Relaxed structures from a DFT study of SiH3 adsorbed on Si-terminated C54-TiSi2(111) precovered with 17.6 Ti per nm²

They can include metastable forms and reference structures, such as a clean host or a free molecule. Learned potentials proposed many of the starting structures, and made any amorphous part.

A slab (H3Si49Ti48, net moment 4.2 μB), relaxed in rev-vdW-DF2 with the first 30 atoms held:
100
Lattice="11.8869 0 0 -3.2621 11.4608 0 0 0 25" pbc="T T F"
Si 0.07 2.651 6
Si 6.014 2.651 6
Si 2.945 6.471 6
Si 8.889 6.471 6
Si -0.123 10.292 6
Si 5.82 10.292 6
Si 3.042 1.896 6.934
Si 8.986 1.896 6.934
Si -0.026 5.716 6.934
Si 5.917 5.716 6.934
Si 2.849 9.536 6.934
Si 8.792 9.536 6.934
Ti 5.072 0.384 7.256
Ti 11.016 0.384 7.256
Ti 2.004 4.204 7.256
Ti 7.947 4.204 7.256
Ti -1.065 8.024 7.256
Ti 4.879 8.024 7.256
Ti -0.968 3.448 8.19
Ti 4.975 3.448 8.19
Ti 1.907 7.269 8.19
Ti 7.85 7.269 8.19
Ti -1.162 11.089 8.19
Ti 4.782 11.089 8.19
Si 1.062 1.936 8.512
Si 7.005 1.936 8.512
Si 3.937 5.757 8.512
Si 9.88 5.757 8.512
Si 0.868 9.577 8.512
Si 6.812 9.577 8.512
Si 4.024 1.174 9.433
Si 9.964 1.174 9.431
Si 0.954 4.991 9.432
Si 6.897 4.992 9.434
Si -2.116 8.813 9.433
Si 3.828 8.816 9.429
Si 2.958 3.42 9.721
Si 8.896 3.42 9.719
Si -0.114 7.237 9.716
Si 5.832 7.236 9.715
Si 2.762 11.062 9.719
Si 8.705 11.059 9.717
Si -0.074 2.703 10.728
Si 5.866 2.703 10.732
Si 2.798 6.523 10.721
Si 8.74 6.522 10.732
Si -0.272 10.345 10.724
Si 5.669 10.34 10.723
Ti 1.971 1.211 11.013
Ti 7.914 1.21 11.018
Ti -1.099 5.028 11.009
Ti 4.849 5.035 11.026
Ti 7.716 8.847 11.017
Ti 1.773 8.851 11.005
Ti 4.732 8.014 11.834
Ti 4.933 0.368 11.86
Ti 10.875 0.36 11.851
Ti 1.871 4.19 11.857
Ti 7.807 4.184 11.863
Ti -1.2 8.009 11.853
Si 9.954 2.707 12.348
Si 0.937 6.535 12.344
Si -2.126 10.353 12.348
Si 4.018 2.722 12.368
Si 6.894 6.539 12.368
Si 3.815 10.358 12.355
Si 0.669 2.088 13.282
Si 6.609 2.084 13.3
Si 3.543 5.915 13.307
Si 9.489 5.898 13.281
Si 0.461 9.732 13.289
Si 6.414 9.713 13.299
Ti 2.798 0.677 13.629
Ti 8.741 0.658 13.636
Ti -0.268 4.486 13.615
Ti 2.584 8.319 13.596
Ti 8.559 8.318 13.637
Ti 5.678 4.489 13.658
Ti 2.577 3.585 14.331
Ti 8.548 3.558 14.323
Ti -0.492 7.402 14.322
Ti 5.46 7.398 14.343
Ti 2.385 11.224 14.33
Ti 8.351 11.238 14.31
Ti 4.645 2.225 14.973
Ti 10.596 2.202 14.961
Ti 1.55 6.034 14.954
Ti 7.574 5.99 14.995
Ti 4.433 9.814 14.969
Ti -1.505 9.854 14.964
Ti 1.466 1.411 15.704
Ti 7.412 1.39 15.71
Ti 10.297 5.213 15.701
Ti 1.257 9.04 15.699
Ti 4.245 5.3 15.782
Ti 7.161 9.15 15.762
Si 6 7.042 16.744
H 7.289 6.083 16.962
H 4.999 6.24 17.658
H 6.478 8.233 17.654

A slab (H3Si49Ti48, net moment 3.8 μB), relaxed in rev-vdW-DF2 with the first 30 atoms held:
100
Lattice="11.8869 0 0 -3.2621 11.4608 0 0 0 25" pbc="T T F"
Si 0.07 2.651 6
Si 6.014 2.651 6
Si 2.945 6.471 6
Si 8.889 6.471 6
Si -0.123 10.292 6
Si 5.82 10.292 6
Si 3.042 1.896 6.934
Si 8.986 1.896 6.934
Si -0.026 5.716 6.934
Si 5.917 5.716 6.934
Si 2.849 9.536 6.934
Si 8.792 9.536 6.934
Ti 5.072 0.384 7.256
Ti 11.016 0.384 7.256
Ti 2.004 4.204 7.256
Ti 7.947 4.204 7.256
Ti -1.065 8.024 7.256
Ti 4.879 8.024 7.256
Ti -0.968 3.448 8.19
Ti 4.975 3.448 8.19
Ti 1.907 7.269 8.19
Ti 7.85 7.269 8.19
Ti -1.162 11.089 8.19
Ti 4.782 11.089 8.19
Si 1.062 1.936 8.512
Si 7.005 1.936 8.512
Si 3.937 5.757 8.512
Si 9.88 5.757 8.512
Si 0.868 9.577 8.512
Si 6.812 9.577 8.512
Si 4.027 1.171 9.427
Si 9.97 1.171 9.438
Si 0.96 4.989 9.439
Si 6.897 4.994 9.432
Si -2.118 8.813 9.431
Si 3.829 8.81 9.434
Si 2.958 3.415 9.717
Si 8.897 3.414 9.715
Si -0.113 7.234 9.716
Si 5.827 7.238 9.718
Si 2.765 11.056 9.709
Si 8.698 11.06 9.721
Si 5.872 2.704 10.719
Si 2.79 6.519 10.747
Si 8.733 6.526 10.73
Si -0.272 10.336 10.722
Si 5.675 10.348 10.734
Si -0.083 2.711 10.755
Ti 1.967 1.201 10.991
Ti 7.917 1.212 11.01
Ti -1.112 5.032 10.995
Ti 4.84 5.026 11.01
Ti 1.776 8.846 11.018
Ti 7.716 8.851 11.006
Ti 4.945 0.364 11.841
Ti 7.813 4.196 11.85
Ti -1.212 8.002 11.844
Ti 10.878 0.37 11.875
Ti 1.884 4.185 11.858
Ti 4.74 8.003 11.859
Si 4.02 2.701 12.336
Si 6.867 6.525 12.346
Si 3.819 10.348 12.349
Si -2.139 10.36 12.339
Si 9.934 2.723 12.397
Si 0.927 6.537 12.393
Si 0.699 2.079 13.284
Si 6.628 2.078 13.272
Si 3.538 5.895 13.318
Si 9.493 5.884 13.322
Si 0.477 9.705 13.259
Si 6.424 9.722 13.297
Ti 2.81 0.666 13.579
Ti 8.743 0.652 13.632
Ti -0.262 4.475 13.56
Ti 5.668 4.481 13.62
Ti 2.61 8.304 13.646
Ti 8.542 8.296 13.59
Ti 5.465 7.395 14.335
Ti 2.39 11.213 14.306
Ti 2.653 3.552 14.371
Ti 8.455 3.579 14.389
Ti -0.517 7.437 14.374
Ti 8.349 11.178 14.381
Ti 4.693 2.169 14.945
Ti -1.485 9.84 14.928
Ti 10.655 2.227 14.992
Ti 1.553 6.027 15.021
Ti 7.508 6.028 14.955
Ti 4.449 9.838 14.956
Ti 7.413 1.34 15.707
Ti 1.533 1.396 15.744
Ti 4.342 5.228 15.71
Ti 7.224 8.997 15.704
Ti 1.263 9.117 15.703
Ti 10.36 5.16 15.771
H 11.585 0.804 15.962
H 9.418 3.43 16.037
Si 0.634 3.807 16.019
H -0.126 6.602 16.042

A slab (H3Si49Ti48, net moment 3.2 μB), relaxed in rev-vdW-DF2 with the first 30 atoms held:
100
Lattice="11.8869 0 0 -3.2621 11.4608 0 0 0 25" pbc="T T F"
Si 0.07 2.651 6
Si 6.014 2.651 6
Si 2.945 6.471 6
Si 8.889 6.471 6
Si -0.123 10.292 6
Si 5.82 10.292 6
Si 3.042 1.896 6.934
Si 8.986 1.896 6.934
Si -0.026 5.716 6.934
Si 5.917 5.716 6.934
Si 2.849 9.536 6.934
Si 8.792 9.536 6.934
Ti 5.072 0.384 7.256
Ti 11.016 0.384 7.256
Ti 2.004 4.204 7.256
Ti 7.947 4.204 7.256
Ti -1.065 8.024 7.256
Ti 4.879 8.024 7.256
Ti -0.968 3.448 8.19
Ti 4.975 3.448 8.19
Ti 1.907 7.269 8.19
Ti 7.85 7.269 8.19
Ti -1.162 11.089 8.19
Ti 4.782 11.089 8.19
Si 1.062 1.936 8.512
Si 7.005 1.936 8.512
Si 3.937 5.757 8.512
Si 9.88 5.757 8.512
Si 0.868 9.577 8.512
Si 6.812 9.577 8.512
Si 4.015 1.174 9.428
Si 9.968 1.175 9.437
Si 0.953 4.99 9.436
Si 6.901 4.989 9.438
Si -2.112 8.816 9.432
Si 3.831 8.806 9.427
Si 2.943 3.419 9.718
Si 8.901 3.415 9.731
Si -0.118 7.24 9.72
Si 5.833 7.236 9.713
Si 2.763 11.05 9.699
Si 8.711 11.068 9.725
Si 5.851 2.708 10.734
Si 2.781 6.519 10.72
Si 8.755 6.521 10.731
Si -0.284 10.338 10.692
Si 5.674 10.34 10.727
Si -0.062 2.701 10.751
Ti 1.993 1.218 11.037
Ti 7.905 1.199 11.005
Ti -1.09 5.03 11.021
Ti 4.828 5.037 10.999
Ti 1.772 8.845 11.003
Ti 7.721 8.842 11.002
Ti 4.926 0.35 11.808
Ti 4.734 7.985 11.848
Ti 10.883 0.378 11.857
Ti 1.887 4.199 11.878
Ti 7.822 4.186 11.876
Ti -1.196 8.02 11.867
Si 6.886 6.53 12.321
Si 3.806 10.297 12.328
Si 3.977 2.662 12.413
Si 9.949 2.732 12.387
Si 0.947 6.545 12.377
Si -2.094 10.398 12.379
Si 6.577 2.172 13.16
Si 0.461 9.798 13.223
Si 0.739 2.061 13.312
Si 9.499 5.905 13.307
Si 3.493 5.966 13.309
Si 6.393 9.747 13.254
Ti 8.717 0.682 13.639
Ti -0.26 4.493 13.635
Ti 5.609 4.535 13.559
Ti 8.514 8.322 13.574
Ti 2.529 8.36 13.682
Ti 2.875 0.635 13.852
Ti 5.473 7.401 14.291
Ti 2.555 11.373 14.285
Ti 8.509 3.536 14.437
Ti 2.614 3.601 14.398
Ti -0.443 7.43 14.361
Ti 8.294 11.235 14.351
Ti 10.658 2.245 14.945
Ti 7.508 6.013 14.929
Ti 1.575 6.059 15.002
Ti -1.597 9.804 14.955
Ti 4.462 9.797 15.01
Ti 4.831 2.241 15.06
H 4.176 0.339 15.223
Ti 10.253 5.223 15.712
Ti 4.38 5.267 15.696
Ti 7.118 9.132 15.721
Ti 1.034 9.727 15.703
Ti 1.401 1.355 15.791
Ti 8.569 0.55 16.175
H 5.68 10.146 16.534
Si 2.94 11.363 16.774
H 1.753 10.542 17.45

A slab (H3Si49Ti48, net moment 3.6 μB), relaxed in rev-vdW-DF2 with the first 30 atoms held:
100
Lattice="11.8869 0 0 -3.2621 11.4608 0 0 0 25" pbc="T T F"
Si 0.07 2.651 6
Si 6.014 2.651 6
Si 2.945 6.471 6
Si 8.889 6.471 6
Si -0.123 10.292 6
Si 5.82 10.292 6
Si 3.042 1.896 6.934
Si 8.986 1.896 6.934
Si -0.026 5.716 6.934
Si 5.917 5.716 6.934
Si 2.849 9.536 6.934
Si 8.792 9.536 6.934
Ti 5.072 0.384 7.256
Ti 11.016 0.384 7.256
Ti 2.004 4.204 7.256
Ti 7.947 4.204 7.256
Ti -1.065 8.024 7.256
Ti 4.879 8.024 7.256
Ti -0.968 3.448 8.19
Ti 4.975 3.448 8.19
Ti 1.907 7.269 8.19
Ti 7.85 7.269 8.19
Ti -1.162 11.089 8.19
Ti 4.782 11.089 8.19
Si 1.062 1.936 8.512
Si 7.005 1.936 8.512
Si 3.937 5.757 8.512
Si 9.88 5.757 8.512
Si 0.868 9.577 8.512
Si 6.812 9.577 8.512
Si 4.023 1.171 9.432
Si 9.967 1.171 9.43
Si 0.951 4.996 9.434
Si 6.897 4.997 9.431
Si -2.116 8.811 9.437
Si 3.829 8.816 9.431
Si 2.954 3.419 9.715
Si 8.898 3.413 9.705
Si -0.114 7.241 9.726
Si 5.831 7.241 9.72
Si 2.762 11.061 9.721
Si 8.707 11.058 9.715
Si -0.063 2.706 10.714
Si 5.865 2.705 10.721
Si 2.794 6.526 10.726
Si 8.735 6.525 10.739
Si -0.267 10.34 10.734
Si 5.671 10.346 10.73
Ti 1.972 1.204 11.007
Ti 7.913 1.213 11.014
Ti -1.111 5.025 11.015
Ti 4.84 5.033 11.006
Ti 1.779 8.854 11.017
Ti 7.717 8.852 11.02
Ti 7.807 4.198 11.825
Ti 4.938 0.368 11.862
Ti 10.887 0.354 11.856
Ti 1.873 4.195 11.856
Ti -1.206 7.997 11.873
Ti 4.736 8.014 11.854
Si 4.006 2.713 12.345
Si 9.971 2.692 12.3
Si 0.943 6.544 12.361
Si 6.874 6.528 12.368
Si -2.123 10.348 12.356
Si 3.822 10.368 12.368
Si 0.669 2.082 13.275
Si 6.611 2.102 13.281
Si 3.542 5.913 13.293
Si 0.478 9.736 13.301
Si 6.409 9.74 13.298
Si 9.499 5.927 13.361
Ti 2.789 0.669 13.618
Ti 8.739 0.683 13.644
Ti -0.257 4.485 13.617
Ti 5.662 4.489 13.619
Ti 2.604 8.325 13.631
Ti 8.533 8.318 13.639
Ti 2.591 3.586 14.324
Ti 8.601 3.57 14.255
Ti 5.436 7.43 14.318
Ti 2.405 11.242 14.345
Ti 8.345 11.22 14.328
Ti -0.442 7.413 14.362
Ti 4.605 2.199 14.95
Ti 10.594 2.204 14.953
Ti 1.589 6.032 14.969
Ti 7.469 5.98 15.031
Ti -1.492 9.855 14.97
Ti 4.457 9.895 14.982
Ti 1.444 1.434 15.695
Ti 4.379 5.237 15.714
Ti 7.206 9.037 15.701
Ti 1.284 9.064 15.712
Ti 7.312 1.626 15.75
Ti 10.361 5.117 15.777
Si 8.135 4.039 16.623
H 7.072 5.272 16.86
H 7.411 2.979 17.53
H 9.328 4.546 17.535
